Relaxed structures from a DFT study of interstitial O next to interstitial O in Si3N4 (P63/m)

They can include metastable forms, forms that only their symmetry keeps from distorting, and reference structures, such as a clean host or a free molecule. Many lattices were held, and may come from another functional. Learned potentials proposed many of the starting structures, and made any amorphous part.

A supercell with the defect (48 N, 2 O and 36 Si atoms, charge -1, net moment 1 μB), relaxed in r2SCAN:
86
Lattice="3.8027 -6.5865 -5.8122 3.8027 6.5865 -5.8122 7.6055 0 5.8122" pbc="T T T"
N 9.981 -0.261 -9.461
N 6.259 -1.978 -9.449
N 6.6 2.164 -9.433
Si 5.393 -1.502 -8.026
Si 10.035 -1.194 -8.003
N 5.263 0.224 -7.988
N 8.972 1.949 -7.96
Si 7.392 2.673 -7.981
N 6.19 -1.962 -6.554
N 10.078 -0.216 -6.592
Si 5.179 1.18 -6.557
Si 7.788 -2.628 -6.528
Si 9.853 1.487 -6.526
N 6.589 2.183 -6.528
N 8.601 -1.963 -5.152
Si 5.249 -1.479 -5.175
Si 3.598 -3.94 -5.075
N 3.711 -2.216 -5.138
N 11.43 -2.224 -5.123
Si 13.022 -1.55 -5.078
Si 10.131 -1.106 -5.113
N 5.16 0.241 -5.119
N 12.888 0.165 -5.062
N 8.99 1.931 -5.082
Si 7.413 2.653 -5.081
N 4.835 4.396 -5.088
N 7.625 4.374 -5.1
Si 6.238 5.407 -5.106
N 5.207 -4.606 -5.041
Si 7.732 -1.865 -3.695
N 6.044 -1.827 -3.729
N 10.296 -0.162 -3.692
Si 5.967 -5.144 -3.587
N 10.395 -4.408 -3.618
Si 5.172 1.147 -3.636
Si 12.788 1.146 -3.631
Si 9.872 1.51 -3.636
N 3.804 2.194 -3.621
N 6.591 2.15 -3.634
N 11.439 2.221 -3.596
Si 4.024 3.903 -3.632
N 10 4.577 -3.626
N 7.589 -4.556 -3.445
N 7.676 -3.334 -2.828
O 8.224 -0.759 -2.661
N 11.433 -2.148 -2.251
Si 11.193 -3.853 -2.151
N 3.775 -2.196 -2.174
Si 5.348 -1.498 -2.183
Si 2.405 -1.139 -2.189
Si 9.931 -1.105 -2.172
N 5.163 0.227 -2.158
N 9.014 1.978 -2.189
Si 7.413 2.63 -2.182
N 7.6 4.35 -2.188
N 4.813 4.404 -2.174
Si 9.191 5.018 -2.172
O 9.269 -2.5 -1.507
Si 7.83 -2.793 -0.776
N 6.246 -1.998 -0.769
Si 9.056 -5.496 -0.698
N 10.502 -4.56 -0.703
N 2.405 -0.193 -0.723
N 10.027 -0.156 -0.706
Si 5.178 1.17 -0.706
Si 2.214 1.539 -0.705
Si 9.832 1.538 -0.719
N 3.811 2.232 -0.653
N 6.598 2.158 -0.719
N 11.416 2.219 -0.734
Si 11.623 3.918 -0.723
N 10.03 4.58 -0.721
N 7.652 -4.496 -0.592
Si 5.424 -1.545 0.708
Si 9.93 -1.171 0.692
N 5.224 0.189 0.733
N 8.991 1.981 0.738
Si 7.405 2.661 0.736
N 8.516 -2.138 0.77
Si 7.8 -2.656 2.203
N 9.983 -0.207 2.17
Si 5.253 1.096 2.206
Si 9.814 1.519 2.194
N 8.997 1.997 3.647
N 8.607 -2.142 3.651
N 5.282 0.151 3.65

A supercell with the defect (48 N, 2 O and 36 Si atoms, charge -1, net moment 1 μB), relaxed in HSE06:
86
Lattice="3.8027 -6.5865 -5.8122 3.8027 6.5865 -5.8122 7.6055 0 5.8122" pbc="T T T"
N 6.259 -1.979 -9.451
N 9.981 -0.262 -9.46
N 6.598 2.163 -9.434
Si 5.391 -1.503 -8.027
Si 10.036 -1.193 -8.002
N 5.26 0.223 -7.988
N 8.971 1.95 -7.959
Si 7.391 2.673 -7.982
N 6.19 -1.961 -6.555
N 10.076 -0.213 -6.592
Si 5.177 1.18 -6.557
Si 7.789 -2.628 -6.529
Si 9.854 1.492 -6.526
N 6.588 2.183 -6.529
N 8.603 -1.961 -5.154
Si 5.251 -1.478 -5.176
Si 3.598 -3.941 -5.075
N 3.713 -2.217 -5.138
N 11.43 -2.224 -5.125
Si 13.021 -1.552 -5.08
Si 10.133 -1.102 -5.113
N 5.16 0.242 -5.118
N 12.882 0.164 -5.062
N 8.991 1.935 -5.081
Si 7.413 2.654 -5.082
N 4.836 4.396 -5.087
N 7.626 4.374 -5.102
Si 6.24 5.408 -5.107
N 5.207 -4.608 -5.039
Si 7.735 -1.869 -3.698
N 6.047 -1.823 -3.729
N 10.295 -0.16 -3.69
Si 5.966 -5.146 -3.585
N 10.395 -4.41 -3.619
Si 5.171 1.147 -3.635
Si 12.784 1.145 -3.631
Si 9.872 1.512 -3.635
N 3.803 2.194 -3.618
N 6.589 2.152 -3.635
N 11.438 2.222 -3.594
Si 4.025 3.902 -3.632
N 10.003 4.58 -3.627
N 7.588 -4.556 -3.438
N 7.67 -3.341 -2.836
O 8.232 -0.771 -2.662
N 11.431 -2.147 -2.254
N 3.777 -2.196 -2.174
Si 5.351 -1.498 -2.184
Si 2.409 -1.139 -2.19
Si 9.93 -1.107 -2.172
N 5.164 0.227 -2.156
N 9.011 1.977 -2.187
Si 7.411 2.631 -2.182
N 7.6 4.35 -2.189
N 4.814 4.404 -2.174
Si 9.191 5.018 -2.173
Si 11.189 -3.852 -2.15
O 9.27 -2.504 -1.51
Si 7.834 -2.789 -0.773
N 6.249 -1.997 -0.769
Si 9.053 -5.496 -0.698
N 10.502 -4.562 -0.702
N 2.406 -0.193 -0.725
N 10.027 -0.157 -0.707
Si 5.176 1.17 -0.705
Si 2.214 1.54 -0.704
Si 9.831 1.538 -0.718
N 6.596 2.159 -0.719
N 11.415 2.22 -0.733
Si 11.625 3.918 -0.722
N 10.032 4.581 -0.722
N 7.653 -4.493 -0.594
N 3.81 2.233 -0.649
Si 5.426 -1.546 0.707
Si 9.933 -1.171 0.69
N 5.222 0.189 0.734
N 8.99 1.981 0.74
Si 7.404 2.661 0.736
N 8.518 -2.139 0.77
Si 7.802 -2.656 2.203
N 9.985 -0.207 2.168
Si 5.252 1.095 2.207
Si 9.813 1.52 2.195
N 8.995 1.997 3.648
N 8.611 -2.144 3.652
N 5.277 0.15 3.651

A supercell with the defect (48 N, 2 O and 36 Si atoms, charge -1, net moment 1 μB), relaxed in PBEsol:
86
Lattice="3.8027 -6.5865 -5.8122 3.8027 6.5865 -5.8122 7.6055 0 5.8122" pbc="T T T"
N 6.275 -1.99 -9.453
N 9.988 -0.244 -9.463
N 6.582 2.159 -9.433
Si 5.412 -1.513 -8.03
Si 10.045 -1.18 -8.005
N 5.269 0.212 -7.988
N 8.959 1.965 -7.954
Si 7.37 2.676 -7.98
N 6.202 -1.975 -6.555
N 10.081 -0.202 -6.592
Si 5.169 1.166 -6.557
Si 7.806 -2.631 -6.526
Si 9.846 1.505 -6.523
N 6.571 2.186 -6.526
Si 5.254 -1.497 -5.18
Si 3.583 -3.944 -5.073
N 3.708 -2.221 -5.141
N 11.429 -2.226 -5.126
N 8.615 -1.96 -5.147
Si 13.028 -1.57 -5.08
Si 10.142 -1.093 -5.113
N 12.881 0.147 -5.061
N 5.159 0.225 -5.118
N 8.976 1.94 -5.08
Si 7.394 2.659 -5.08
N 4.851 4.399 -5.092
N 7.624 4.377 -5.102
Si 6.248 5.424 -5.111
N 5.205 -4.589 -5.037
Si 7.752 -1.866 -3.682
N 6.056 -1.846 -3.729
N 10.305 -0.148 -3.688
Si 5.961 -5.126 -3.58
N 10.38 -4.408 -3.616
Si 5.162 1.131 -3.636
Si 12.771 1.132 -3.633
Si 9.862 1.527 -3.634
N 6.574 2.149 -3.633
N 3.803 2.191 -3.62
N 11.436 2.224 -3.592
Si 4.045 3.897 -3.635
N 10.005 4.566 -3.63
N 7.586 -4.537 -3.409
N 7.703 -3.327 -2.796
O 8.232 -0.757 -2.625
N 11.443 -2.137 -2.266
N 3.77 -2.195 -2.178
Si 5.352 -1.515 -2.185
Si 2.413 -1.124 -2.195
Si 9.954 -1.094 -2.176
N 5.157 0.212 -2.158
N 9.001 1.987 -2.187
Si 7.395 2.632 -2.181
N 7.598 4.35 -2.189
N 4.827 4.405 -2.174
Si 9.194 5.003 -2.175
Si 11.164 -3.838 -2.144
O 9.324 -2.524 -1.507
Si 7.838 -2.796 -0.813
N 6.247 -2.012 -0.772
Si 9.045 -5.512 -0.696
N 10.503 -4.587 -0.7
N 2.407 -0.176 -0.728
N 10.046 -0.145 -0.709
Si 5.165 1.157 -0.707
Si 2.204 1.557 -0.708
Si 9.826 1.551 -0.719
N 6.581 2.156 -0.718
N 11.416 2.22 -0.735
Si 11.64 3.918 -0.728
N 10.039 4.569 -0.724
N 7.653 -4.496 -0.577
N 3.809 2.232 -0.645
N 8.514 -2.129 0.746
Si 5.429 -1.558 0.705
Si 9.933 -1.163 0.685
N 5.214 0.179 0.733
N 8.981 1.99 0.737
Si 7.388 2.661 0.738
Si 7.814 -2.654 2.19
N 9.986 -0.194 2.162
Si 5.24 1.09 2.206
Si 9.805 1.534 2.195
N 8.618 -2.136 3.642
N 5.27 0.139 3.647
N 8.982 2.016 3.646

A supercell with the defect (48 N, 2 O and 36 Si atoms, charge -1, net moment 1 μB), relaxed in RPBE:
86
Lattice="3.8027 -6.5865 -5.8122 3.8027 6.5865 -5.8122 7.6055 0 5.8122" pbc="T T T"
N 6.276 -1.986 -9.453
N 9.981 -0.246 -9.462
N 6.587 2.157 -9.434
Si 5.412 -1.511 -8.028
Si 10.041 -1.182 -8.004
N 5.276 0.214 -7.987
N 8.96 1.957 -7.955
Si 7.374 2.673 -7.98
N 6.201 -1.973 -6.553
N 10.079 -0.205 -6.592
Si 5.173 1.167 -6.556
Si 7.803 -2.629 -6.523
Si 9.846 1.5 -6.523
N 6.577 2.181 -6.526
Si 5.25 -1.496 -5.181
Si 3.586 -3.947 -5.074
N 3.704 -2.222 -5.142
N 11.429 -2.228 -5.127
N 8.61 -1.956 -5.143
Si 13.027 -1.568 -5.079
Si 10.139 -1.096 -5.112
N 12.887 0.148 -5.06
N 5.163 0.226 -5.117
N 8.975 1.932 -5.079
Si 7.397 2.656 -5.079
N 4.847 4.401 -5.091
N 7.623 4.376 -5.101
Si 6.245 5.422 -5.11
N 5.205 -4.592 -5.038
Si 7.744 -1.853 -3.68
N 6.047 -1.849 -3.73
N 10.308 -0.15 -3.688
Si 5.962 -5.129 -3.582
N 10.388 -4.414 -3.616
Si 5.164 1.132 -3.636
Si 12.776 1.132 -3.632
Si 9.865 1.526 -3.634
N 6.578 2.145 -3.632
N 3.805 2.192 -3.62
N 11.439 2.225 -3.593
Si 4.043 3.899 -3.634
N 10.003 4.568 -3.63
N 7.589 -4.54 -3.431
N 7.695 -3.323 -2.804
O 8.212 -0.733 -2.625
N 11.444 -2.139 -2.265
N 3.768 -2.197 -2.177
Si 5.347 -1.513 -2.184
Si 2.41 -1.125 -2.193
Si 9.951 -1.093 -2.176
N 5.156 0.213 -2.157
N 9.006 1.989 -2.187
Si 7.399 2.631 -2.181
N 7.597 4.349 -2.19
N 4.823 4.408 -2.172
Si 9.194 5.005 -2.174
Si 11.173 -3.843 -2.146
O 9.313 -2.522 -1.515
Si 7.833 -2.795 -0.807
N 6.244 -2.011 -0.772
Si 9.049 -5.512 -0.697
N 10.509 -4.593 -0.702
N 2.404 -0.178 -0.727
N 10.047 -0.145 -0.709
Si 5.168 1.158 -0.706
Si 2.207 1.555 -0.706
Si 9.829 1.551 -0.719
N 6.587 2.151 -0.718
N 11.419 2.22 -0.734
Si 11.638 3.92 -0.728
N 10.038 4.572 -0.724
N 7.653 -4.498 -0.575
N 3.812 2.233 -0.643
N 8.507 -2.12 0.747
Si 5.429 -1.556 0.705
Si 9.93 -1.161 0.687
N 5.22 0.179 0.733
N 8.983 1.985 0.737
Si 7.392 2.657 0.738
Si 7.811 -2.651 2.192
N 9.983 -0.196 2.163
Si 5.245 1.09 2.206
Si 9.807 1.531 2.195
N 8.612 -2.13 3.643
N 5.275 0.14 3.647
N 8.987 2.011 3.646
